Relaxed crystal structures

Hf (Fm-3m), no spin, relaxed in r2SCAN:
{"group": "Fm-3m", "cell": {"a": 4.47}, "sites": [["Hf", "4a", 0, 0, 0]]}

Hf32F (Pm-3m), no spin, relaxed in r2SCAN:
{"group": "Pm-3m", "cell": {"a": 8.963}, "sites": [["F", "1a", 0, 0, 0], ["Hf", "6e", 0.262, 0, 0], ["Hf", "8g", 0.2505, 0.2505, 0.2505], ["Hf", "12h", 0.2472, 0.5, 0], ["Hf", "6f", 0.2524, 0.5, 0.5]]}

Hf32O (Pm-3m), no spin, relaxed in r2SCAN:
{"group": "Pm-3m", "cell": {"a": 8.948}, "sites": [["O", "1a", 0, 0, 0], ["Hf", "6e", 0.2526, 0, 0], ["Hf", "8g", 0.2521, 0.2521, 0.2521], ["Hf", "12h", 0.2463, 0.5, 0], ["Hf", "6f", 0.2521, 0.5, 0.5]]}
